Relaxed structures from a DFT study of the (30-37)[1-210] symmetric tilt grain boundary in hcp Ru

They can include metastable forms and reference structures, such as a clean host or a free molecule. Learned potentials proposed many of the starting structures, and made any amorphous part.

One form of the boundary (Ru140), relaxed in r2SCAN:
140
Lattice="2.7041 0 0 -1.3521 20.7901 0 0 0 33.9767" pbc="T T T"
Ru 0.676 14.823 0.06
Ru 0.676 18.599 0.328
Ru 0.676 8.528 0.635
Ru 0.676 12.287 0.808
Ru 0.676 2.214 1.06
Ru 0.676 5.991 1.35
Ru -0.676 16.66 1.524
Ru -0.676 20.449 1.775
Ru 2.028 10.362 2.069
Ru -0.676 14.111 2.229
Ru 2.028 4.07 2.512
Ru 2.028 7.818 2.811
Ru 0.676 18.528 2.949
Ru 2.028 1.522 3.199
Ru 0.676 12.206 3.483
Ru 0.676 16.005 3.662
Ru 0.676 5.887 4.019
Ru 0.676 9.656 4.236
Ru -0.676 20.35 4.409
Ru 0.676 3.368 4.648
Ru -0.676 14.105 4.797
Ru -0.676 17.815 5.125
Ru 2.028 7.737 5.472
Ru 2.028 1.44 5.806
Ru -0.676 11.535 5.763
Ru 2.028 5.259 6.23
Ru 0.676 15.987 6.354
Ru 0.676 19.65 6.526
Ru 0.676 9.453 6.843
Ru 0.676 13.497 6.859
Ru 0.676 3.309 7.221
Ru -0.676 17.635 7.812
Ru 0.676 0.673 7.914
Ru 0.676 7.001 7.854
Ru 0.676 11.438 8.266
Ru -0.676 13.641 9.121
Ru 2.028 2.548 9.199
Ru 2.028 5.169 9.217
Ru 2.028 9.023 9.195
Ru 0.676 15.868 9.192
Ru 0.676 19.621 9.195
Ru -0.676 11.431 10.384
Ru 0.676 0.667 10.482
Ru 0.676 7.022 10.554
Ru -0.676 17.619 10.592
Ru 0.676 3.305 11.177
Ru 0.676 13.379 11.415
Ru 0.676 9.525 11.497
Ru 0.676 19.627 11.857
Ru 0.676 15.919 12.025
Ru 2.028 5.264 12.158
Ru 2.028 1.429 12.59
Ru 2.028 7.739 12.932
Ru -0.676 11.488 12.88
Ru -0.676 17.776 13.252
Ru -0.676 14.041 13.548
Ru 0.676 3.36 13.742
Ru -0.676 20.322 13.972
Ru 0.676 9.63 14.202
Ru 0.676 5.89 14.366
Ru 0.676 15.956 14.714
Ru 0.676 12.199 14.997
Ru 2.028 1.504 15.187
Ru 0.676 18.493 15.421
Ru 2.028 7.797 15.619
Ru 2.028 4.055 15.876
Ru -0.676 14.117 16.184
Ru 2.028 10.34 16.384
Ru -0.676 20.423 16.604
Ru -0.676 16.645 16.864
Ru 0.676 5.967 17.048
Ru 0.676 2.191 17.317
Ru 0.676 12.262 17.623
Ru 0.676 8.503 17.796
Ru 0.676 18.576 18.049
Ru 0.676 14.799 18.338
Ru 2.028 4.131 18.512
Ru 2.028 0.341 18.764
Ru -0.676 10.428 19.057
Ru 2.028 6.68 19.217
Ru -0.676 16.72 19.501
Ru -0.676 12.972 19.799
Ru 0.676 2.262 19.937
Ru -0.676 19.268 20.187
Ru 0.676 8.585 20.471
Ru 0.676 4.785 20.65
Ru 0.676 14.903 21.007
Ru 0.676 11.134 21.224
Ru 2.028 0.441 21.397
Ru 0.676 17.422 21.636
Ru 2.028 6.685 21.785
Ru 2.028 2.975 22.113
Ru -0.676 13.053 22.46
Ru 2.028 9.255 22.751
Ru -0.676 19.35 22.794
Ru -0.676 15.531 23.219
Ru 0.676 4.803 23.343
Ru 0.676 1.14 23.514
Ru 0.676 7.293 23.847
Ru 0.676 11.337 23.831
Ru 0.676 17.481 24.209
Ru 2.028 3.155 24.8
Ru 0.676 13.789 24.842
Ru 0.676 20.117 24.902
Ru 0.676 9.352 25.255
Ru 2.028 7.149 26.11
Ru 0.676 1.17 26.183
Ru 0.676 4.922 26.181
Ru -0.676 11.767 26.184
Ru -0.676 15.621 26.205
Ru -0.676 18.242 26.187
Ru 2.028 9.359 27.372
Ru 0.676 13.768 27.542
Ru 0.676 20.123 27.47
Ru 2.028 3.171 27.581
Ru 0.676 17.485 28.165
Ru 0.676 7.411 28.404
Ru 0.676 11.265 28.485
Ru 0.676 1.163 28.845
Ru 0.676 4.871 29.013
Ru -0.676 15.526 29.146
Ru -0.676 19.362 29.579
Ru 2.028 9.302 29.868
Ru -0.676 13.051 29.92
Ru 2.028 3.014 30.241
Ru 2.028 6.749 30.537
Ru 0.676 17.43 30.73
Ru 2.028 0.468 30.96
Ru 0.676 11.16 31.191
Ru 0.676 14.901 31.355
Ru 0.676 4.834 31.703
Ru 0.676 8.591 31.985
Ru -0.676 19.286 32.176
Ru 0.676 2.298 32.41
Ru -0.676 12.993 32.607
Ru -0.676 16.736 32.864
Ru 2.028 6.673 33.172
Ru -0.676 10.45 33.372
Ru 2.028 0.367 33.592
Ru 2.028 4.145 33.852

One form of the boundary (Ru148), relaxed in r2SCAN:
148
Lattice="2.7041 0 0 -1.3521 20.7901 0 0 0 35.8645" pbc="T T T"
Ru 0.676 7.126 0.046
Ru 0.676 10.962 0.118
Ru 0.676 0.894 0.508
Ru 0.676 4.582 0.813
Ru -0.676 15.428 0.797
Ru -0.676 19.186 1.186
Ru 2.028 8.991 1.393
Ru -0.676 12.844 1.487
Ru 2.028 2.718 2.079
Ru 2.028 6.412 2.232
Ru 0.676 17.261 2.315
Ru 2.028 0.224 2.69
Ru 0.676 10.876 2.691
Ru 0.676 14.708 2.89
Ru 0.676 8.251 3.504
Ru 0.676 4.564 3.554
Ru -0.676 19.118 3.86
Ru -0.676 12.763 4.035
Ru 0.676 2.087 4.312
Ru -0.676 16.594 4.458
Ru 2.028 10.156 4.79
Ru 2.028 6.329 5.026
Ru 2.028 0.121 5.33
Ru 0.676 14.65 5.428
Ru 2.028 3.833 6.01
Ru 0.676 18.269 6.048
Ru 0.676 8.327 6.079
Ru 0.676 12.039 6.084
Ru 0.676 2.006 7.368
Ru 0.676 5.806 7.368
Ru 2.028 10.177 7.368
Ru -0.676 13.85 7.368
Ru -0.676 16.413 7.368
Ru -0.676 20.165 7.368
Ru 2.028 3.833 8.727
Ru 0.676 8.327 8.658
Ru 0.676 12.039 8.652
Ru 0.676 18.269 8.689
Ru 0.676 14.65 9.309
Ru 2.028 0.121 9.407
Ru 2.028 6.329 9.711
Ru 2.028 10.156 9.947
Ru -0.676 16.594 10.279
Ru 0.676 2.087 10.424
Ru -0.676 12.763 10.702
Ru -0.676 19.118 10.877
Ru 0.676 4.564 11.183
Ru 0.676 8.251 11.232
Ru 0.676 14.708 11.847
Ru 2.028 0.224 12.047
Ru 0.676 10.876 12.045
Ru 0.676 17.261 12.421
Ru 2.028 6.412 12.505
Ru 2.028 2.718 12.658
Ru -0.676 12.844 13.249
Ru 2.028 8.991 13.344
Ru -0.676 19.186 13.55
Ru 0.676 4.582 13.924
Ru -0.676 15.428 13.94
Ru 0.676 0.894 14.229
Ru 0.676 10.962 14.619
Ru 0.676 7.126 14.691
Ru 0.676 17.351 15.083
Ru 2.028 2.774 15.409
Ru 0.676 13.576 15.365
Ru 0.676 19.852 15.731
Ru 2.028 9.075 15.937
Ru 2.028 5.281 16.103
Ru -0.676 15.509 16.566
Ru -0.676 11.715 16.732
Ru 0.676 0.939 16.937
Ru 0.676 7.214 17.304
Ru -0.676 18.016 17.26
Ru 0.676 3.44 17.586
Ru 0.676 13.664 17.978
Ru 0.676 9.829 18.05
Ru 0.676 19.896 18.44
Ru 2.028 5.362 18.729
Ru 0.676 16.208 18.745
Ru 2.028 1.604 19.119
Ru -0.676 11.8 19.325
Ru 2.028 7.946 19.42
Ru -0.676 18.073 20.011
Ru 0.676 3.53 20.247
Ru -0.676 14.378 20.164
Ru 0.676 9.914 20.623
Ru -0.676 20.566 20.622
Ru 0.676 6.082 20.822
Ru 0.676 12.539 21.437
Ru 0.676 16.226 21.486
Ru 2.028 1.672 21.792
Ru 2.028 8.027 21.967
Ru 0.676 18.703 22.245
Ru 2.028 4.196 22.39
Ru -0.676 10.635 22.722
Ru -0.676 14.461 22.958
Ru -0.676 20.669 23.262
Ru 0.676 6.14 23.36
Ru -0.676 16.957 23.942
Ru 0.676 2.521 23.98
Ru 0.676 8.751 24.017
Ru 0.676 12.463 24.011
Ru 2.028 0.625 25.301
Ru 2.028 4.377 25.301
Ru 2.028 6.94 25.301
Ru -0.676 10.613 25.301
Ru 0.676 14.984 25.301
Ru 0.676 18.784 25.301
Ru 0.676 2.521 26.621
Ru 0.676 8.751 26.585
Ru 0.676 12.463 26.59
Ru -0.676 16.957 26.659
Ru 0.676 6.14 27.241
Ru -0.676 20.669 27.339
Ru -0.676 14.461 27.643
Ru -0.676 10.635 27.879
Ru 2.028 4.196 28.211
Ru 0.676 18.703 28.357
Ru 2.028 8.027 28.634
Ru 2.028 1.672 28.809
Ru 0.676 16.226 29.115
Ru 0.676 12.539 29.165
Ru 0.676 6.082 29.779
Ru 0.676 9.914 29.978
Ru -0.676 20.566 29.979
Ru 0.676 3.53 30.354
Ru -0.676 14.378 30.437
Ru -0.676 18.073 30.59
Ru 2.028 7.946 31.182
Ru -0.676 11.8 31.276
Ru 2.028 1.604 31.483
Ru 2.028 5.362 31.872
Ru 0.676 16.208 31.856
Ru 0.676 19.896 32.161
Ru 0.676 9.829 32.551
Ru 0.676 13.664 32.623
Ru 0.676 3.44 33.015
Ru 0.676 7.214 33.297
Ru -0.676 18.016 33.341
Ru 0.676 0.939 33.664
Ru -0.676 11.715 33.869
Ru -0.676 15.509 34.036
Ru 2.028 5.281 34.498
Ru 2.028 9.075 34.664
Ru 0.676 19.852 34.87
Ru 2.028 2.774 35.192
Ru 0.676 13.576 35.236
Ru 0.676 17.351 35.518

One form of the boundary (Ru140), relaxed in r2SCAN:
140
Lattice="2.7041 0 0 -1.3521 20.7901 0 0 0 34.0044" pbc="T T T"
Ru 0 18.197 0.177
Ru 0 8.113 0.352
Ru 0 11.91 0.589
Ru 0 1.813 0.799
Ru 0 5.572 1.07
Ru 1.352 16.294 1.413
Ru 1.352 20.029 1.595
Ru 1.352 9.944 1.795
Ru 1.352 13.766 2.033
Ru 1.352 3.66 2.236
Ru 1.352 7.39 2.516
Ru 1.352 1.104 2.9
Ru 0 18.139 2.861
Ru 0 11.834 3.191
Ru 0 15.657 3.61
Ru 0 5.53 3.767
Ru 0 9.263 3.912
Ru 1.352 19.938 4.314
Ru 0 2.972 4.359
Ru 1.352 13.71 4.606
Ru 1.352 7.289 5.139
Ru 1.352 17.412 5.232
Ru 1.352 11.077 5.301
Ru 1.352 1.054 5.442
Ru 1.352 3.486 6.587
Ru 0 5.603 6.587
Ru 0 9.231 6.587
Ru 0 12.949 6.587
Ru 0 15.562 6.587
Ru 0 19.331 6.587
Ru 1.352 1.054 7.733
Ru 1.352 11.077 7.874
Ru 1.352 17.412 7.943
Ru 1.352 7.289 8.035
Ru 1.352 13.71 8.569
Ru 0 2.972 8.815
Ru 1.352 19.938 8.861
Ru 0 9.263 9.262
Ru 0 5.53 9.408
Ru 0 15.657 9.565
Ru 0 11.834 9.983
Ru 1.352 1.104 10.274
Ru 0 18.139 10.313
Ru 1.352 7.39 10.658
Ru 1.352 3.66 10.938
Ru 1.352 13.766 11.141
Ru 1.352 9.944 11.379
Ru 1.352 20.029 11.579
Ru 1.352 16.294 11.761
Ru 0 5.572 12.105
Ru 0 1.813 12.376
Ru 0 11.91 12.586
Ru 0 8.113 12.822
Ru 0 18.197 12.998
Ru 0 14.457 13.278
Ru 1.352 3.736 13.575
Ru 0 20.744 13.76
Ru 1.352 10.041 14.012
Ru 1.352 6.264 14.261
Ru 1.352 16.374 14.444
Ru 1.352 12.601 14.727
Ru 0 1.881 15.005
Ru 1.352 18.909 15.172
Ru 0 8.189 15.449
Ru 0 4.416 15.732
Ru 0 14.526 15.916
Ru 0 10.749 16.165
Ru 1.352 0.046 16.416
Ru 0 17.055 16.601
Ru 1.352 6.333 16.899
Ru 1.352 2.593 17.179
Ru 1.352 12.677 17.354
Ru 1.352 8.881 17.591
Ru 1.352 18.977 17.801
Ru 1.352 15.218 18.072
Ru 0 4.496 18.416
Ru 0 0.761 18.598
Ru 0 10.846 18.798
Ru 0 7.024 19.036
Ru 0 17.13 19.238
Ru 0 13.4 19.518
Ru 1.352 2.651 19.864
Ru 0 19.686 19.902
Ru 1.352 8.956 20.194
Ru 1.352 5.133 20.612
Ru 1.352 15.26 20.769
Ru 1.352 11.527 20.914
Ru 0 0.853 21.316
Ru 1.352 17.818 21.362
Ru 0 7.08 21.608
Ru 0 13.501 22.141
Ru 0 3.379 22.234
Ru 0 9.713 22.303
Ru 0 19.736 22.444
Ru 1.352 1.459 23.59
Ru 1.352 5.228 23.59
Ru 1.352 7.841 23.59
Ru 1.352 11.559 23.59
Ru 1.352 15.187 23.59
Ru 0 17.304 23.59
Ru 0 19.736 24.735
Ru 0 3.379 24.945
Ru 0 9.713 24.876
Ru 0 13.501 25.038
Ru 0 7.08 25.571
Ru 1.352 17.818 25.817
Ru 0 0.853 25.863
Ru 1.352 11.527 26.265
Ru 1.352 15.26 26.41
Ru 1.352 5.133 26.567
Ru 1.352 8.956 26.985
Ru 1.352 2.651 27.315
Ru 0 19.686 27.277
Ru 0 13.4 27.661
Ru 0 17.13 27.941
Ru 0 7.024 28.143
Ru 0 10.846 28.381
Ru 0 0.761 28.581
Ru 0 4.496 28.763
Ru 1.352 15.218 29.107
Ru 1.352 18.977 29.378
Ru 1.352 8.881 29.588
Ru 1.352 12.677 29.825
Ru 1.352 2.593 30
Ru 1.352 6.333 30.28
Ru 0 17.055 30.578
Ru 1.352 0.046 30.763
Ru 0 10.749 31.015
Ru 0 14.526 31.263
Ru 0 4.416 31.447
Ru 0 8.189 31.73
Ru 1.352 18.909 32.007
Ru 0 1.881 32.174
Ru 1.352 12.601 32.452
Ru 1.352 16.374 32.735
Ru 1.352 6.264 32.918
Ru 1.352 10.041 33.167
Ru 0 20.744 33.419
Ru 1.352 3.736 33.604
Ru 0 14.457 33.902

The cleaved cell (Ru140, net moment 2.4 μB), relaxed in r2SCAN:
140
Lattice="2.7041 0 0 -1.3521 20.7901 0 0 0 46.9767" pbc="T T F"
Ru 0.677 11 6.663
Ru 0.677 6.986 6.81
Ru -0.675 13.381 7.367
Ru 2.029 2.603 7.518
Ru 0.677 19.611 7.742
Ru 2.029 8.943 7.821
Ru 2.029 5.18 8.067
Ru 0.677 15.5 8.09
Ru 0.677 0.764 8.741
Ru -0.675 11.354 8.743
Ru -0.675 17.769 8.966
Ru 0.677 7.03 9.316
Ru 0.677 3.281 9.539
Ru 0.677 13.39 9.637
Ru 0.677 9.554 10.058
Ru 0.677 19.645 10.251
Ru 0.677 15.935 10.487
Ru 2.029 5.199 10.732
Ru 2.029 1.415 10.963
Ru -0.675 11.528 11.276
Ru 2.029 7.729 11.497
Ru -0.675 17.815 11.676
Ru -0.675 14.08 11.899
Ru 0.677 3.328 12.162
Ru -0.675 20.344 12.383
Ru 0.677 9.678 12.687
Ru 0.677 5.88 12.887
Ru 0.677 15.962 13.159
Ru 0.677 12.236 13.417
Ru 2.029 1.49 13.61
Ru 0.677 18.499 13.848
Ru 2.029 7.825 14.127
Ru 2.029 4.042 14.329
Ru -0.675 14.135 14.601
Ru 2.029 10.376 14.846
Ru -0.675 20.427 15.033
Ru -0.675 16.662 15.291
Ru 0.677 5.964 15.523
Ru 0.677 2.186 15.753
Ru 0.677 12.287 16.057
Ru 0.677 8.525 16.267
Ru 0.677 18.582 16.485
Ru 0.677 14.814 16.768
Ru 2.029 4.12 16.955
Ru 2.029 0.341 17.204
Ru -0.675 10.449 17.506
Ru 2.029 6.687 17.678
Ru -0.675 16.729 17.937
Ru -0.675 12.99 18.237
Ru 0.677 2.261 18.383
Ru -0.675 19.277 18.627
Ru 0.677 8.602 18.928
Ru 0.677 4.791 19.095
Ru 0.677 14.915 19.446
Ru 0.677 11.153 19.672
Ru 2.029 0.442 19.841
Ru 0.677 17.43 20.074
Ru 2.029 6.692 20.237
Ru 2.029 2.977 20.559
Ru -0.675 13.063 20.907
Ru 2.029 9.27 21.195
Ru -0.675 19.353 21.237
Ru -0.675 15.538 21.656
Ru 0.677 4.81 21.788
Ru 0.677 1.145 21.96
Ru 0.677 7.307 22.291
Ru 0.677 11.35 22.277
Ru 0.677 17.486 22.651
Ru 2.029 3.156 23.244
Ru 0.677 13.802 23.289
Ru 0.677 20.121 23.349
Ru 0.677 9.362 23.7
Ru 0.677 1.172 24.633
Ru 0.677 4.925 24.63
Ru 2.029 7.149 24.551
Ru -0.675 11.776 24.63
Ru -0.675 18.245 24.631
Ru -0.675 15.628 24.658
Ru 2.029 9.361 25.816
Ru 0.677 20.125 25.918
Ru 2.029 3.167 26.026
Ru 0.677 13.777 25.989
Ru 0.677 17.497 26.613
Ru 0.677 7.411 26.84
Ru 0.677 11.273 26.921
Ru 0.677 1.166 27.297
Ru 0.677 4.868 27.458
Ru -0.675 15.54 27.595
Ru -0.675 19.367 28.029
Ru 2.029 9.31 28.308
Ru -0.675 13.063 28.358
Ru 2.029 3.012 28.692
Ru 2.029 6.75 28.977
Ru 0.677 17.437 29.184
Ru 2.029 0.469 29.414
Ru 0.677 11.172 29.622
Ru 0.677 14.909 29.807
Ru 0.677 4.836 30.146
Ru 0.677 8.595 30.41
Ru -0.675 19.289 30.633
Ru 0.677 2.293 30.866
Ru -0.675 13.006 31.048
Ru -0.675 16.745 31.323
Ru 2.029 6.672 31.607
Ru -0.675 10.464 31.801
Ru 2.029 0.37 32.052
Ru 2.029 4.139 32.304
Ru 0.677 14.841 32.491
Ru 0.677 18.606 32.769
Ru 0.677 8.54 33.028
Ru 0.677 12.307 33.213
Ru 0.677 2.22 33.502
Ru 0.677 5.996 33.739
Ru -0.675 16.665 33.969
Ru -0.675 20.458 34.206
Ru 2.029 10.381 34.454
Ru -0.675 14.131 34.669
Ru 2.029 4.065 34.947
Ru 2.029 7.829 35.204
Ru 0.677 18.535 35.4
Ru 2.029 1.505 35.66
Ru 0.677 12.223 35.868
Ru 0.677 15.992 36.117
Ru 0.677 5.926 36.368
Ru 0.677 9.659 36.609
Ru -0.675 20.364 36.842
Ru 0.677 3.402 37.117
Ru -0.675 14.071 37.298
Ru -0.675 17.794 37.55
Ru 2.029 7.808 37.863
Ru -0.675 11.56 38.087
Ru 2.029 1.453 38.305
Ru 2.029 5.212 38.508
Ru 0.677 15.948 38.798
Ru 0.677 19.693 39.035
Ru 0.677 9.623 39.115
Ru 0.677 13.386 39.327
Ru 0.677 3.272 39.616
Ru -0.675 17.748 40.055
Ru 0.677 0.688 40.314

The cleaved cell (Ru140, net moment 2.7 μB), relaxed in r2SCAN:
140
Lattice="2.7041 0 0 -1.3521 20.7901 0 0 0 46.9767" pbc="T T F"
Ru 0.677 11.039 6.684
Ru -0.675 17.404 6.65
Ru 0.677 7.008 6.824
Ru -0.675 13.494 7.436
Ru 2.029 2.602 7.511
Ru 0.677 19.449 7.71
Ru 2.029 8.972 7.824
Ru 0.677 15.64 7.945
Ru 2.029 5.183 8.071
Ru 0.677 0.743 8.746
Ru -0.675 11.389 8.75
Ru -0.675 17.775 9.099
Ru 0.677 7.038 9.325
Ru 0.677 3.269 9.534
Ru 0.677 13.38 9.717
Ru 0.677 9.57 10.064
Ru 0.677 19.674 10.295
Ru 0.677 15.918 10.533
Ru 2.029 5.197 10.733
Ru 2.029 1.411 10.956
Ru -0.675 11.527 11.296
Ru 2.029 7.733 11.501
Ru -0.675 17.793 11.746
Ru -0.675 14.068 11.932
Ru 0.677 3.326 12.17
Ru -0.675 20.336 12.414
Ru 0.677 9.672 12.703
Ru 0.677 5.88 12.897
Ru 0.677 15.962 13.188
Ru 0.677 12.226 13.445
Ru 2.029 1.494 13.619
Ru 0.677 18.508 13.896
Ru 2.029 7.821 14.136
Ru 2.029 4.044 14.338
Ru -0.675 14.126 14.631
Ru 2.029 10.369 14.868
Ru -0.675 20.431 15.062
Ru -0.675 16.656 15.324
Ru 0.677 5.964 15.536
Ru 0.677 2.184 15.767
Ru 0.677 12.282 16.083
Ru 0.677 8.521 16.283
Ru 0.677 18.584 16.518
Ru 0.677 14.81 16.796
Ru 2.029 4.12 16.968
Ru 2.029 0.342 17.227
Ru -0.675 10.442 17.53
Ru 2.029 6.684 17.692
Ru -0.675 16.726 17.963
Ru -0.675 12.985 18.263
Ru 0.677 2.261 18.398
Ru -0.675 19.277 18.654
Ru 0.677 8.598 18.947
Ru 0.677 4.788 19.11
Ru 0.677 14.913 19.473
Ru 0.677 11.148 19.695
Ru 2.029 0.444 19.865
Ru 0.677 17.43 20.102
Ru 2.029 6.688 20.255
Ru 2.029 2.978 20.577
Ru -0.675 13.061 20.931
Ru 2.029 9.265 21.216
Ru -0.675 19.354 21.262
Ru -0.675 15.536 21.681
Ru 0.677 4.806 21.806
Ru 0.677 1.145 21.982
Ru 0.677 7.3 22.312
Ru 0.677 11.345 22.299
Ru 0.677 17.486 22.677
Ru 2.029 3.157 23.265
Ru 0.677 13.802 23.314
Ru 0.677 20.123 23.374
Ru 0.677 9.357 23.718
Ru 0.677 4.928 24.647
Ru 2.029 7.155 24.575
Ru 0.677 1.174 24.658
Ru -0.675 11.782 24.653
Ru -0.675 15.631 24.676
Ru -0.675 18.247 24.657
Ru 2.029 9.37 25.834
Ru 0.677 20.128 25.943
Ru 2.029 3.172 26.042
Ru 0.677 13.784 26.011
Ru 0.677 17.502 26.641
Ru 0.677 7.418 26.858
Ru 0.677 11.281 26.943
Ru 0.677 1.166 27.324
Ru 0.677 4.871 27.481
Ru -0.675 15.546 27.622
Ru -0.675 19.37 28.055
Ru 2.029 9.313 28.327
Ru -0.675 13.071 28.379
Ru 2.029 3.015 28.708
Ru 2.029 6.751 28.991
Ru 0.677 17.442 29.214
Ru 2.029 0.47 29.441
Ru 0.677 11.178 29.643
Ru 0.677 14.915 29.832
Ru 0.677 4.835 30.166
Ru 0.677 8.601 30.427
Ru -0.675 19.293 30.664
Ru 0.677 2.298 30.884
Ru -0.675 13.014 31.07
Ru -0.675 16.75 31.354
Ru 2.029 6.675 31.621
Ru -0.675 10.469 31.821
Ru 2.029 0.376 32.077
Ru 2.029 4.141 32.316
Ru 0.677 14.845 32.519
Ru 0.677 18.611 32.8
Ru 0.677 8.544 33.04
Ru 0.677 12.314 33.23
Ru 0.677 2.215 33.528
Ru 0.677 6.001 33.752
Ru -0.675 16.675 34.003
Ru -0.675 20.445 34.25
Ru -0.675 10.386 34.471
Ru -0.675 14.14 34.704
Ru 2.029 4.075 34.954
Ru 2.029 7.831 35.211
Ru 0.677 18.54 35.447
Ru 2.029 1.519 35.676
Ru 0.677 12.214 35.88
Ru 0.677 15.995 36.143
Ru 0.677 5.935 36.377
Ru 0.677 9.649 36.623
Ru -0.675 20.374 36.868
Ru 0.677 3.418 37.124
Ru -0.675 14.079 37.352
Ru -0.675 17.843 37.663
Ru 2.029 7.803 37.877
Ru -0.675 11.542 38.084
Ru 2.029 1.469 38.327
Ru 2.029 5.222 38.521
Ru 0.677 15.883 38.68
Ru 0.677 19.755 38.962
Ru 0.677 9.611 39.133
Ru 0.677 13.323 39.373
Ru 0.677 3.294 39.623
Ru 0.677 0.716 40.326
